Relaxed structures: La0.5Bi0.5Al0.5Sc0.5O3/YScO3 on KTaO3(001)

Each layer is strained to the substrate's lattice, and an alloy is one ordered cell. In a superlattice, the layers' middles were held while the interfaces relaxed.

Bulk La0.5Bi0.5Al0.5Sc0.5O3, strained in its (001) plane, started from a⁻a⁻c⁺ tilts (La0.5Bi0.5Al0.5Sc0.5O3), relaxed in r2SCAN:
{"group": "P-1", "cell": {"a": 5.643, "b": 5.643, "c": 7.73, "alpha": 90.12, "beta": 90.13, "gamma": 90.0}, "sites": [["Al", "1a", 0, 0, 0], ["Al", "1h", 0.5, 0.5, 0.5], ["Bi", "2i", 0.0011, 0.5456, 0.7529], ["La", "2i", 0.4939, 0.0343, 0.7481], ["O", "2i", 0.0747, 0.0312, 0.2376], ["O", "2i", 0.1958, 0.2839, 0.957], ["O", "2i", 0.2287, 0.2937, 0.546], ["O", "2i", 0.2814, 0.8023, 0.9637], ["O", "2i", 0.2994, 0.7796, 0.5382], ["O", "2i", 0.4128, 0.5122, 0.2612], ["Sc", "1b", 0, 0, 0.5], ["Sc", "1e", 0.5, 0.5, 0]]}

Bulk La0.5Bi0.5Al0.5Sc0.5O3, strained in its (001) plane, started from a⁻a⁻c⁻ tilts (La0.5Bi0.5Al0.5Sc0.5O3), relaxed in r2SCAN:
{"group": "P-1", "cell": {"a": 5.643, "b": 5.643, "c": 7.763, "alpha": 90.12, "beta": 91.51, "gamma": 90.0}, "sites": [["Al", "1a", 0, 0, 0], ["Al", "1h", 0.5, 0.5, 0.5], ["Bi", "2i", 0.4427, 0.0096, 0.2378], ["La", "2i", 0.0022, 0.4972, 0.7438], ["O", "2i", 0.0344, 0.0667, 0.2367], ["O", "2i", 0.2008, 0.7227, 0.0349], ["O", "2i", 0.2195, 0.3011, 0.5268], ["O", "2i", 0.2812, 0.1961, 0.9693], ["O", "2i", 0.2831, 0.7644, 0.4559], ["O", "2i", 0.4987, 0.4231, 0.2611], ["Sc", "1b", 0, 0, 0.5], ["Sc", "1e", 0.5, 0.5, 0]]}

A superlattice of the two layers (6 Al, 6 Bi, 5 La, 72 O, 18 Sc and 13 Y atoms), relaxed in r2SCAN:
120
Lattice="5.643 0 0 0 5.643 0 -0.045 -0.561 46.7398" pbc="T T T"
O 4.033 1.052 0.309
O 4.574 3.958 0.28
O 0.397 0.112 1.772
Bi 0.004 2.413 1.812
O 2.368 2.779 1.989
La 2.825 5.529 1.989
O 4.273 1.451 3.502
O 3.967 4.251 3.663
Sc 5.637 5.518 3.846
Al 2.803 2.7 3.861
O 1.668 1.131 4.067
O 1.346 3.942 4.221
O 3.244 2.638 5.727
La 2.788 5.514 5.762
Bi 5.572 2.995 5.906
O 5.253 5.289 5.911
O 1.09 1.389 7.522
O 1.549 4.313 7.49
Sc 2.805 2.618 7.76
Al 5.627 5.439 7.76
O 4.061 0.922 8.031
O 4.52 3.846 7.998
O 0.356 -0.058 9.597
Bi 0.034 2.246 9.606
La 2.817 5.374 9.748
O 2.367 2.557 9.787
O 4.29 1.3 11.298
O 3.92 4.104 11.432
Al 2.797 2.516 11.641
Sc 5.618 5.337 11.641
O 1.674 0.927 11.849
O 1.304 3.731 11.983
O 3.227 2.474 13.495
La 2.777 5.3 13.533
Bi 5.56 2.785 13.675
O 5.238 5.089 13.684
O 1.115 1.134 15.245
O 1.516 4.063 15.218
Sc 2.759 2.348 15.506
Al -0.008 5.243 15.536
O 4.043 0.693 15.792
O 4.513 3.609 15.806
Bi 5.59 2.112 17.387
O 0.391 5.337 17.38
La 2.821 4.992 17.468
O 2.282 2.48 17.565
O 3.896 0.757 19.048
O 4.381 3.468 18.97
Al 2.843 2.379 19.403
Sc 5.594 5.141 19.407
O 1.246 1.21 19.796
O 1.769 4.014 19.774
O 3.369 2.123 21.238
Y 2.759 -0.143 21.275
Bi 0.047 2.489 21.252
O 4.943 5.054 21.338
O 1.091 1.259 22.775
O 1.844 4.197 22.859
Sc 2.81 2.379 23.288
Sc 0.007 5.119 23.296
O 3.942 0.665 23.778
O 4.525 3.456 23.832
O 0.704 -0.167 25.243
O 2.059 2.652 25.229
Y 2.87 4.854 25.186
Y 5.522 1.994 25.255
O 3.885 0.58 26.658
O 4.516 3.389 26.693
Sc 2.779 2.311 27.191
Sc 5.605 5.12 27.197
O 1.049 1.219 27.704
O 1.682 4.032 27.723
O 3.502 1.955 29.15
Y 2.704 -0.228 29.16
Y 0.029 2.595 29.154
O 4.873 4.783 29.152
O 1.041 1.181 30.601
O 1.69 4.003 30.601
Sc 2.776 2.261 31.11
Sc 5.598 5.082 31.11
O 3.862 0.518 31.619
O 4.512 3.34 31.619
O 0.68 -0.236 33.064
Y 5.529 1.947 33.064
O 2.052 2.585 33.064
Y 2.846 4.769 33.064
O 3.862 0.518 34.509
O 4.512 3.34 34.509
Sc 2.776 2.261 35.017
Sc 5.598 5.082 35.017
O 1.041 1.181 35.526
O 1.69 4.003 35.526
Y 2.707 -0.248 36.971
O 3.501 1.936 36.971
Y 0.024 2.574 36.971
O 4.873 4.758 36.971
O 1.045 1.18 38.416
O 1.681 4.001 38.416
Sc 2.768 2.267 38.938
Sc 5.602 5.09 38.941
O 3.873 0.539 39.464
O 4.493 3.363 39.477
O 0.69 -0.222 40.906
Y 5.503 1.954 40.916
O 2.038 2.594 40.898
Y 2.861 4.778 40.914
O 3.88 0.533 42.352
O 4.519 3.351 42.39
Sc 2.75 2.263 42.849
Sc -0.019 5.094 42.872
O 1.032 1.2 43.402
O 1.73 4.037 43.366
O 3.441 1.947 44.789
Y 2.718 -0.259 44.852
Y -0.025 2.569 44.865
O 4.959 4.815 44.865
O 1.009 1.052 46.339
O 1.552 3.976 46.302
Sc 2.797 2.289 46.725
Al 5.547 5.03 46.662
